Relaxed crystal structures

In6WO12 (R-3), relaxed in r2SCAN+rVV10:
{"group": "R-3", "cell": {"a": 9.487, "c": 8.933}, "sites": [["In", "18f", 0.0337, 0.2498, 0.6443], ["W", "3a", 0, 0, 0], ["O", "18f", 0.0191, 0.1781, 0.8813], ["O", "18f", 0.0198, 0.2187, 0.3946]]}

Sc6MoO12 (R-3), relaxed in r2SCAN+rVV10:
{"group": "R-3", "cell": {"a": 9.2, "c": 8.707}, "sites": [["Sc", "18f", 0.0341, 0.2509, 0.6391], ["Mo", "3a", 0, 0, 0], ["O", "18f", 0.0266, 0.186, 0.8797], ["O", "18f", 0.0248, 0.2171, 0.3946]]}

Tl6WO12 (R-3), relaxed in r2SCAN+rVV10:
{"group": "R-3", "cell": {"a": 9.738, "c": 9.378}, "sites": [["Tl", "18f", 0.0417, 0.2557, 0.6517], ["W", "3a", 0, 0, 0], ["O", "18f", 0.0203, 0.2224, 0.397], ["O", "18f", 0.0263, 0.176, 0.886]]}

Rb12Au6O (R-3), relaxed in r2SCAN+rVV10:
{"group": "R-3", "cell": {"a": 14.547, "c": 13.437}, "sites": [["Rb", "18f", 0.0349, 0.215, 0.3954], ["Rb", "18f", 0.0573, 0.1805, 0.8885], ["Au", "18f", 0.0492, 0.4387, 0.3119], ["O", "3a", 0, 0, 0]]}

Bi6ZrO12 (R-3), relaxed in r2SCAN+rVV10:
{"group": "R-3", "cell": {"a": 10.201, "c": 9.548}, "sites": [["Bi", "18f", 0.0459, 0.2489, 0.6625], ["Zr", "3a", 0, 0, 0], ["O", "18f", 0.0401, 0.191, 0.8829], ["O", "18f", 0.0382, 0.2074, 0.3843]]}

Y6ZrO12 (R-3), relaxed in r2SCAN+rVV10:
{"group": "R-3", "cell": {"a": 9.88, "c": 9.244}, "sites": [["Y", "18f", 0.0594, 0.265, 0.6549], ["Zr", "3a", 0, 0, 0], ["O", "18f", 0.0405, 0.204, 0.8917], ["O", "18f", 0.0484, 0.2269, 0.3975]]}

In6MoO12 (R-3), relaxed in r2SCAN+rVV10:
{"group": "R-3", "cell": {"a": 9.478, "c": 8.934}, "sites": [["In", "18f", 0.0342, 0.2502, 0.6446], ["Mo", "3a", 0, 0, 0], ["O", "18f", 0.0191, 0.1781, 0.8814], ["O", "18f", 0.02, 0.2187, 0.3946]]}

In6TeO12 (R-3), relaxed in r2SCAN+rVV10:
{"group": "R-3", "cell": {"a": 9.448, "c": 8.994}, "sites": [["In", "18f", 0.0367, 0.2513, 0.6449], ["Te", "3a", 0, 0, 0], ["O", "18f", 0.0225, 0.2208, 0.3963], ["O", "18f", 0.0293, 0.1847, 0.8843]]}

Y6TeO12 (R-3), relaxed in r2SCAN+rVV10:
{"group": "R-3", "cell": {"a": 9.757, "c": 9.309}, "sites": [["Y", "18f", 0.0419, 0.2536, 0.6443], ["Te", "3a", 0, 0, 0], ["O", "18f", 0.032, 0.2242, 0.4011], ["O", "18f", 0.0422, 0.1853, 0.8889]]}

Y6PoO12 (R-3), relaxed in r2SCAN+rVV10:
{"group": "R-3", "cell": {"a": 9.861, "c": 9.373}, "sites": [["Y", "18f", 0.0395, 0.252, 0.6426], ["Po", "3a", 0, 0, 0], ["O", "18f", 0.0309, 0.2223, 0.3995], ["O", "18f", 0.0421, 0.1952, 0.8866]]}
